Relaxed structures: Ta3Rh

One point defect at a time was put into Ta3Rh: Rh vacancy; Ta-on-Rh antisite. The perfect cell has 32 atoms. Its lattice was held, and the atoms relaxed.

A neutral Rh vacancy in Ta3Rh (Pm-3n), 32-atom cell, relaxed in r2SCAN (VASP):
{"group": "Im-3", "cell": {"a": 10.287}, "sites": [["Rh", "6b", 0, 0, 0.5], ["Rh", "8c", 0.25, 0.25, 0.25], ["Ta", "24g", 0, 0.1255, 0.2494], ["Ta", "24g", 0, 0.3752, 0.251]]}

A neutral Rh vacancy in Ta3Rh (Pm-3n), 32-atom cell, relaxed in PBEsol (Quantum ESPRESSO):
{"group": "Im-3", "cell": {"a": 10.214}, "sites": [["Rh", "6b", 0, 0, 0.5], ["Rh", "8c", 0.25, 0.25, 0.25], ["Ta", "24g", 0, 0.1255, 0.249], ["Ta", "24g", 0, 0.3752, 0.251]]}

A neutral Ta-on-Rh antisite in Ta3Rh (Pm-3n), 32-atom cell, relaxed in r2SCAN (VASP):
{"group": "Im-3", "cell": {"a": 10.287}, "sites": [["Rh", "6b", 0, 0, 0.5], ["Rh", "8c", 0.25, 0.25, 0.25], ["Ta", "2a", 0, 0, 0], ["Ta", "24g", 0, 0.1266, 0.2496], ["Ta", "24g", 0, 0.3763, 0.251]]}

A neutral Ta-on-Rh antisite in Ta3Rh (Pm-3n), 32-atom cell, relaxed in PBEsol (Quantum ESPRESSO):
{"group": "Im-3", "cell": {"a": 10.214}, "sites": [["Rh", "6b", 0, 0, 0.5], ["Rh", "8c", 0.25, 0.25, 0.25], ["Ta", "2a", 0, 0, 0], ["Ta", "24g", 0, 0.1263, 0.2502], ["Ta", "24g", 0, 0.3761, 0.2511]]}
